Relaxed structures: P63/mmc Hf(0001) on P-3m1 BaMg2Sb2(0001)

9 cells of Hf(0001) on 4 of BaMg2Sb2(0001), with [2-1-10] along [11-20]; the film is strained by +0.0% and +0.0% in the plane and +0.0% along its normal. The learned potential PET-MAD placed the film on the substrate, for up to three pairs of terminations. DFT then relaxed up to 6 Å on each side of the interface, with the rest of the substrate held and the rest of the film rigid, and the same atoms of each slab alone.

The interface (Ba12Hf45Mg24Sb24), relaxed in r2SCAN+rVV10:
105
Lattice="9.5518 0 0 -4.7759 8.2721 0 0 0 48" pbc="T T F"
Mg 2.383 1.381 6.796
Mg 7.159 1.381 6.796
Mg -0.004 5.517 6.796
Mg 4.771 5.517 6.796
Sb -0.002 2.758 7.329
Sb 4.774 2.758 7.329
Sb -2.39 6.894 7.329
Sb 2.386 6.894 7.329
Ba 0.001 0.003 9.633
Ba 4.777 0.003 9.633
Ba -2.387 4.139 9.633
Ba 2.389 4.139 9.633
Sb 2.388 1.379 11.816
Sb 7.164 1.379 11.816
Sb 0 5.515 11.816
Sb 4.776 5.515 11.816
Mg 0 2.757 12.693
Mg 4.776 2.757 12.693
Mg -2.388 6.893 12.693
Mg 2.388 6.893 12.693
Mg 2.388 1.379 14.712
Mg 7.164 1.379 14.712
Mg 0 5.515 14.712
Mg 4.776 5.515 14.712
Sb 0 2.757 15.589
Sb 4.776 2.757 15.589
Sb -2.388 6.893 15.589
Sb 2.388 6.893 15.589
Ba 0 0 17.777
Ba 4.776 0 17.777
Ba -2.388 4.136 17.777
Ba 2.388 4.136 17.777
Sb 2.388 1.379 19.965
Sb 7.164 1.379 19.965
Sb 0 5.515 19.965
Sb 4.776 5.515 19.965
Mg 0 2.757 20.842
Mg 4.776 2.757 20.842
Mg -2.388 6.893 20.842
Mg 2.388 6.893 20.842
Mg 2.388 1.379 22.861
Mg 7.164 1.379 22.861
Mg 0 5.515 22.861
Mg 4.776 5.515 22.861
Sb 0 2.757 23.738
Sb 4.776 2.757 23.738
Sb -2.388 6.893 23.738
Sb 2.388 6.893 23.738
Ba -0.06 8.236 25.817
Ba 2.399 4.144 25.905
Ba -2.39 4.232 25.979
Ba -4.689 8.232 25.969
Sb 7.05 1.304 27.648
Sb 2.27 1.632 28.422
Sb 0.146 5.298 28.409
Mg -0.348 2.559 28.72
Mg 4.885 2.685 28.743
Mg 2.4 7.011 28.73
Sb 5.024 5.632 28.827
Mg -1.857 7.222 28.773
Hf 6.901 1.21 30.836
Hf 2.125 3.948 30.912
Hf 0.5 1.145 31.235
Hf 3.733 1.128 31.195
Hf 0.482 6.777 31.173
Hf -1.119 3.948 31.252
Hf 5.363 3.878 31.369
Hf -2.741 6.641 31.418
Hf 3.671 6.801 31.359
Hf 2.109 2.158 33.545
Hf 0.569 4.861 33.543
Hf -1.127 2.074 33.617
Hf 3.647 4.837 33.594
Hf 5.294 2.046 33.682
Hf -2.657 4.84 33.742
Hf -4.264 7.642 33.728
Hf -1.1 7.609 33.696
Hf 2.052 7.667 33.677
Hf 0.507 1.178 36.175
Hf 3.691 1.178 36.175
Hf 6.875 1.178 36.175
Hf -1.085 3.935 36.175
Hf 2.099 3.935 36.175
Hf 5.282 3.935 36.175
Hf -2.677 6.692 36.175
Hf 0.507 6.692 36.175
Hf 3.691 6.692 36.175
Hf -1.086 2.096 38.737
Hf 2.098 2.096 38.737
Hf 5.282 2.096 38.737
Hf -2.678 4.853 38.737
Hf 0.506 4.853 38.737
Hf 3.69 4.853 38.737
Hf -4.27 7.61 38.737
Hf -1.086 7.61 38.737
Hf 2.098 7.61 38.737
Hf 0.503 1.178 41.157
Hf 3.687 1.178 41.157
Hf 6.871 1.178 41.157
Hf -1.089 3.935 41.157
Hf 2.095 3.935 41.157
Hf 5.279 3.935 41.157
Hf -2.681 6.692 41.157
Hf 0.503 6.692 41.157
Hf 3.687 6.692 41.157

The strained slab of P63/mmc Hf(0001) alone (Hf45), relaxed in r2SCAN+rVV10:
45
Lattice="9.5518 0 0 -4.7759 8.2721 0 0 0 23.04" pbc="T T F"
Hf 0.485 1.188 6.597
Hf 3.669 1.186 6.597
Hf 6.853 1.188 6.596
Hf -1.107 3.945 6.596
Hf 2.077 3.945 6.596
Hf 5.26 3.945 6.597
Hf -2.699 6.702 6.596
Hf 0.484 6.702 6.597
Hf 3.669 6.702 6.596
Hf -1.094 2.099 8.96
Hf 2.09 2.1 8.96
Hf 5.274 2.099 8.96
Hf -2.686 4.857 8.96
Hf 0.498 4.856 8.96
Hf 3.681 4.856 8.96
Hf -4.278 7.614 8.959
Hf -1.095 7.613 8.96
Hf 2.09 7.614 8.959
Hf 0.512 1.172 11.519
Hf 3.696 1.172 11.519
Hf 6.88 1.172 11.519
Hf -1.08 3.929 11.519
Hf 2.104 3.929 11.519
Hf 5.287 3.929 11.519
Hf -2.672 6.687 11.519
Hf 0.512 6.687 11.519
Hf 3.696 6.687 11.519
Hf -1.081 2.09 14.081
Hf 2.103 2.09 14.081
Hf 5.287 2.09 14.081
Hf -2.673 4.847 14.081
Hf 0.511 4.847 14.081
Hf 3.695 4.847 14.081
Hf -4.265 7.605 14.081
Hf -1.081 7.605 14.081
Hf 2.103 7.605 14.081
Hf 0.508 1.172 16.502
Hf 3.692 1.172 16.502
Hf 6.876 1.172 16.502
Hf -1.084 3.929 16.502
Hf 2.1 3.929 16.502
Hf 5.284 3.929 16.502
Hf -2.676 6.687 16.502
Hf 0.508 6.687 16.502
Hf 3.692 6.687 16.502
